Relaxed structures: P-3m1 MgO2H2(0001) on P-3m1 BaMg2Bi2(0001)

9 cells of MgO2H2(0001) on 4 of BaMg2Bi2(0001), with [1-210] along [11-20]; the film is strained by +3.9% and +3.9% in the plane and −1.3% along its normal. The learned potential PET-MAD placed the film on the substrate, for up to three pairs of terminations. DFT then relaxed up to 6 Å on each side of the interface, with the rest of the substrate held and the rest of the film rigid, and the same atoms of each slab alone.

The interface (12 Ba, 24 Bi, 72 H, 60 Mg and 72 O atoms), relaxed in r2SCAN+rVV10:
240
Lattice="9.721 0 0 -4.8605 8.4186 0 0 0 56" pbc="T T F"
Mg 2.427 1.406 7.155
Mg 7.288 1.406 7.155
Mg -0.003 5.615 7.155
Mg 4.857 5.615 7.155
Bi -0.001 2.807 7.708
Bi 4.86 2.807 7.708
Bi -2.431 7.017 7.708
Bi 2.43 7.017 7.708
Ba 0.003 0.004 10.008
Ba 4.863 0.004 10.008
Ba -2.428 4.213 10.008
Ba 2.433 4.213 10.008
Bi 2.43 1.403 12.211
Bi 7.291 1.403 12.211
Bi 0 5.612 12.211
Bi 4.861 5.612 12.211
Mg 0 2.806 13.143
Mg 4.86 2.806 13.143
Mg -2.43 7.016 13.143
Mg 2.43 7.016 13.143
Mg 2.43 1.403 15.157
Mg 7.291 1.403 15.157
Mg 0 5.612 15.157
Mg 4.861 5.612 15.157
Bi 0 2.806 16.089
Bi 4.86 2.806 16.089
Bi -2.43 7.016 16.089
Bi 2.43 7.016 16.089
Ba 0 0 18.274
Ba 4.861 0 18.274
Ba -2.43 4.209 18.274
Ba 2.43 4.209 18.274
Bi 2.43 1.403 20.459
Bi 7.291 1.403 20.459
Bi 0 5.612 20.459
Bi 4.861 5.612 20.459
Mg 0 2.806 21.391
Mg 4.86 2.806 21.391
Mg -2.43 7.016 21.391
Mg 2.43 7.016 21.391
Mg 2.43 1.403 23.406
Mg 7.291 1.403 23.406
Mg 0 5.612 23.406
Mg 4.861 5.612 23.406
Bi 0 2.806 24.337
Bi 4.86 2.806 24.337
Bi -2.43 7.016 24.337
Bi 2.43 7.016 24.337
Ba 4.89 0.016 26.517
Ba 2.482 4.238 26.539
Ba 7.256 4.193 26.545
Ba 4.829 8.396 26.545
Bi 2.465 1.446 28.742
Bi 0.054 5.621 28.743
Bi 7.245 1.383 28.807
Bi 4.855 5.614 28.883
Mg -0.031 2.788 29.25
Mg -2.402 7.032 29.259
Mg 4.868 2.791 29.877
Mg 2.418 7.033 29.878
H 1.604 3.727 31.227
H -0.123 0.774 31.28
H 2.995 0.859 31.274
H 6.474 0.93 31.287
H -1.823 3.711 31.281
H -0.187 6.37 31.274
H 6.007 6.272 31.401
H 4.843 4.28 31.523
H 3.698 6.262 31.521
O 4.792 3.368 31.859
O 2.883 6.674 31.859
O 3.094 0.819 32.239
O -0.119 0.854 32.241
O 6.34 0.851 32.245
O -1.748 3.674 32.241
O 1.517 3.679 32.186
O -0.172 6.475 32.239
O -3.487 6.402 32.338
Mg 3.118 2.697 33.113
Mg 1.467 5.557 33.112
Mg -0.109 2.74 33.188
Mg 6.392 2.683 33.184
Mg -1.714 5.519 33.218
Mg -0.142 8.334 33.155
Mg -3.366 8.38 33.219
Mg 3.092 8.399 33.184
Mg 4.906 5.636 33.649
O 3.212 4.658 34.086
O 1.513 1.837 34.239
O 4.729 1.831 34.194
O -0.08 4.596 34.238
O 1.523 7.385 34.193
O 7.997 1.808 34.253
O 6.397 4.528 34.315
O -1.778 7.389 34.254
O 4.693 7.482 34.315
H 3.098 4.594 35.044
H 1.562 1.832 35.2
H 4.708 1.84 35.155
H 7.945 1.78 35.212
H -0.059 4.644 35.199
H -1.755 7.404 35.215
H 1.519 7.361 35.155
H 6.492 4.411 35.268
H 4.64 7.623 35.268
H 3.139 0.853 35.807
H 6.338 0.85 35.807
H -0.093 0.984 35.813
H -1.621 3.636 35.813
H 1.463 3.649 35.808
H 4.758 3.651 35.808
H -3.324 6.497 35.809
H -0.122 6.5 35.807
H 3.113 6.503 35.808
O -0.109 0.871 36.77
O 3.132 0.871 36.77
O 6.372 0.871 36.77
O -1.729 3.677 36.77
O 1.512 3.677 36.77
O 4.752 3.677 36.77
O -3.349 6.483 36.77
O -0.109 6.483 36.77
O 3.132 6.483 36.77
Mg -0.109 2.741 37.779
Mg 3.132 2.741 37.779
Mg 6.372 2.741 37.779
Mg -1.729 5.548 37.779
Mg 1.512 5.548 37.779
Mg 4.752 5.548 37.779
Mg -3.349 8.354 37.779
Mg -0.109 8.354 37.779
Mg 3.132 8.354 37.779
O 1.511 1.806 38.788
O 4.752 1.806 38.788
O 7.992 1.806 38.788
O -0.109 4.612 38.788
O 3.131 4.612 38.788
O 6.372 4.612 38.788
O -1.729 7.419 38.788
O 1.511 7.419 38.788
O 4.752 7.419 38.788
H 1.511 1.806 39.755
H 4.752 1.806 39.755
H 7.992 1.806 39.755
H -0.109 4.612 39.755
H 3.131 4.612 39.755
H 6.372 4.612 39.755
H -1.729 7.418 39.755
H 1.511 7.418 39.755
H 4.752 7.418 39.755
H -0.108 0.87 40.319
H 3.132 0.87 40.319
H 6.372 0.87 40.319
H -1.728 3.676 40.319
H 1.512 3.676 40.319
H 4.752 3.676 40.319
H -3.349 6.482 40.319
H -0.108 6.482 40.319
H 3.132 6.482 40.319
O -0.109 0.871 41.286
O 3.132 0.871 41.286
O 6.372 0.871 41.286
O -1.729 3.677 41.286
O 1.512 3.677 41.286
O 4.752 3.677 41.286
O -3.349 6.483 41.286
O -0.109 6.483 41.286
O 3.132 6.483 41.286
Mg -0.109 2.741 42.295
Mg 3.132 2.741 42.295
Mg 6.372 2.741 42.295
Mg -1.729 5.548 42.295
Mg 1.512 5.548 42.295
Mg 4.752 5.548 42.295
Mg -3.349 8.354 42.295
Mg -0.109 8.354 42.295
Mg 3.132 8.354 42.295
O 1.511 1.806 43.304
O 4.752 1.806 43.304
O 7.992 1.806 43.304
O -0.109 4.612 43.304
O 3.131 4.612 43.304
O 6.372 4.612 43.304
O -1.729 7.419 43.304
O 1.511 7.419 43.304
O 4.752 7.419 43.304
H 1.511 1.806 44.271
H 4.752 1.806 44.271
H 7.992 1.806 44.271
H -0.109 4.612 44.271
H 3.131 4.612 44.271
H 6.372 4.612 44.271
H -1.729 7.418 44.271
H 1.511 7.418 44.271
H 4.752 7.418 44.271
H -0.103 0.871 44.896
H 3.137 0.871 44.896
H 6.377 0.871 44.896
H -1.724 3.677 44.896
H 1.517 3.677 44.896
H 4.757 3.677 44.896
H -3.344 6.484 44.896
H -0.103 6.484 44.896
H 3.137 6.484 44.896
O -0.1 0.875 45.856
O 3.14 0.875 45.856
O 6.38 0.875 45.856
O -1.72 3.681 45.856
O 1.52 3.681 45.856
O 4.76 3.681 45.856
O -3.34 6.487 45.856
O -0.1 6.487 45.856
O 3.14 6.487 45.856
Mg -0.102 2.744 46.874
Mg 3.138 2.744 46.874
Mg 6.378 2.744 46.874
Mg -1.723 5.55 46.874
Mg 1.518 5.55 46.874
Mg 4.758 5.55 46.874
Mg -3.343 8.356 46.874
Mg -0.102 8.356 46.874
Mg 3.138 8.356 46.874
O 1.518 1.809 47.867
O 4.758 1.809 47.867
O 7.999 1.809 47.867
O -0.102 4.615 47.867
O 3.138 4.615 47.867
O 6.378 4.615 47.867
O -1.722 7.421 47.867
O 1.518 7.421 47.867
O 4.758 7.421 47.867
H 1.524 1.808 48.823
H 4.764 1.808 48.823
H 8.005 1.808 48.823
H -0.096 4.615 48.823
H 3.144 4.615 48.823
H 6.384 4.615 48.823
H -1.716 7.421 48.823
H 1.524 7.421 48.823
H 4.764 7.421 48.823

The strained slab of P-3m1 MgO2H2(0001) alone (72 H, 36 Mg and 72 O atoms), relaxed in r2SCAN+rVV10:
180
Lattice="9.721 0 0 -4.8605 8.4186 0 0 0 30.72" pbc="T T F"
H -0.099 0.872 6.575
H 3.141 0.872 6.575
H 6.382 0.872 6.575
H -1.719 3.678 6.574
H 1.521 3.678 6.574
H 4.761 3.678 6.574
H -3.34 6.484 6.575
H -0.099 6.484 6.575
H 3.141 6.484 6.574
O -0.1 0.874 7.532
O 3.141 0.874 7.532
O 6.381 0.874 7.532
O -1.72 3.68 7.532
O 1.52 3.68 7.532
O 4.761 3.68 7.532
O -3.34 6.486 7.532
O -0.1 6.486 7.532
O 3.141 6.486 7.532
Mg -0.1 2.745 8.536
Mg 3.141 2.745 8.536
Mg 6.381 2.745 8.536
Mg -1.72 5.551 8.536
Mg 1.52 5.551 8.536
Mg 4.761 5.551 8.536
Mg -3.34 8.357 8.536
Mg -0.1 8.357 8.536
Mg 3.141 8.357 8.536
O 1.52 1.809 9.55
O 4.761 1.809 9.55
O 8.001 1.809 9.55
O -0.1 4.616 9.551
O 3.141 4.616 9.551
O 6.381 4.616 9.551
O -1.72 7.422 9.55
O 1.52 7.422 9.55
O 4.761 7.422 9.55
H 1.519 1.81 10.512
H 4.759 1.81 10.512
H 7.999 1.81 10.512
H -0.101 4.617 10.513
H 3.139 4.617 10.513
H 6.379 4.617 10.513
H -1.722 7.423 10.512
H 1.519 7.423 10.513
H 4.759 7.423 10.513
H -0.102 0.876 11.131
H 3.139 0.876 11.131
H 6.379 0.876 11.131
H -1.722 3.682 11.131
H 1.518 3.682 11.131
H 4.759 3.682 11.131
H -3.342 6.488 11.131
H -0.102 6.488 11.131
H 3.139 6.488 11.131
O -0.101 0.877 12.093
O 3.14 0.877 12.093
O 6.38 0.877 12.093
O -1.721 3.684 12.093
O 1.52 3.684 12.093
O 4.76 3.684 12.093
O -3.341 6.49 12.093
O -0.101 6.49 12.093
O 3.14 6.49 12.093
Mg -0.101 2.748 13.102
Mg 3.14 2.748 13.102
Mg 6.38 2.748 13.102
Mg -1.721 5.554 13.102
Mg 1.52 5.554 13.102
Mg 4.76 5.554 13.102
Mg -3.341 8.36 13.102
Mg -0.101 8.36 13.102
Mg 3.14 8.36 13.102
O 1.519 1.813 14.112
O 4.76 1.813 14.112
O 8 1.813 14.112
O -0.101 4.619 14.112
O 3.139 4.619 14.112
O 6.38 4.619 14.112
O -1.721 7.425 14.112
O 1.519 7.425 14.112
O 4.76 7.425 14.112
H 1.519 1.812 15.078
H 4.76 1.812 15.078
H 8 1.812 15.078
H -0.101 4.618 15.078
H 3.139 4.618 15.078
H 6.38 4.618 15.078
H -1.721 7.424 15.078
H 1.519 7.424 15.078
H 4.76 7.424 15.078
H -0.1 0.876 15.643
H 3.14 0.876 15.643
H 6.38 0.876 15.643
H -1.72 3.682 15.643
H 1.52 3.682 15.643
H 4.76 3.682 15.643
H -3.341 6.489 15.643
H -0.1 6.489 15.643
H 3.14 6.489 15.643
O -0.101 0.877 16.609
O 3.14 0.877 16.609
O 6.38 0.877 16.609
O -1.721 3.684 16.609
O 1.52 3.684 16.609
O 4.76 3.684 16.609
O -3.341 6.49 16.609
O -0.101 6.49 16.609
O 3.14 6.49 16.609
Mg -0.101 2.748 17.618
Mg 3.14 2.748 17.618
Mg 6.38 2.748 17.618
Mg -1.721 5.554 17.618
Mg 1.52 5.554 17.618
Mg 4.76 5.554 17.618
Mg -3.341 8.36 17.618
Mg -0.101 8.36 17.618
Mg 3.14 8.36 17.618
O 1.519 1.813 18.628
O 4.76 1.813 18.628
O 8 1.813 18.628
O -0.101 4.619 18.628
O 3.139 4.619 18.628
O 6.38 4.619 18.628
O -1.721 7.425 18.628
O 1.519 7.425 18.628
O 4.76 7.425 18.628
H 1.519 1.812 19.594
H 4.76 1.812 19.594
H 8 1.812 19.594
H -0.101 4.618 19.594
H 3.139 4.618 19.594
H 6.38 4.618 19.594
H -1.721 7.424 19.594
H 1.519 7.424 19.594
H 4.76 7.424 19.594
H -0.095 0.878 20.219
H 3.145 0.878 20.219
H 6.385 0.878 20.219
H -1.715 3.684 20.219
H 1.525 3.684 20.219
H 4.765 3.684 20.219
H -3.336 6.49 20.219
H -0.095 6.49 20.219
H 3.145 6.49 20.219
O -0.092 0.881 21.179
O 3.148 0.881 21.179
O 6.388 0.881 21.179
O -1.712 3.688 21.179
O 1.528 3.688 21.179
O 4.768 3.688 21.179
O -3.333 6.494 21.179
O -0.092 6.494 21.179
O 3.148 6.494 21.179
Mg -0.094 2.75 22.197
Mg 3.146 2.75 22.197
Mg 6.386 2.75 22.197
Mg -1.715 5.557 22.197
Mg 1.526 5.557 22.197
Mg 4.766 5.557 22.197
Mg -3.335 8.363 22.197
Mg -0.094 8.363 22.197
Mg 3.146 8.363 22.197
O 1.526 1.815 23.19
O 4.766 1.815 23.19
O 8.007 1.815 23.19
O -0.094 4.622 23.19
O 3.146 4.622 23.19
O 6.386 4.622 23.19
O -1.714 7.428 23.19
O 1.526 7.428 23.19
O 4.766 7.428 23.19
H 1.532 1.815 24.147
H 4.772 1.815 24.147
H 8.013 1.815 24.147
H -0.088 4.621 24.147
H 3.152 4.621 24.147
H 6.392 4.621 24.147
H -1.708 7.427 24.147
H 1.532 7.427 24.147
H 4.772 7.427 24.147
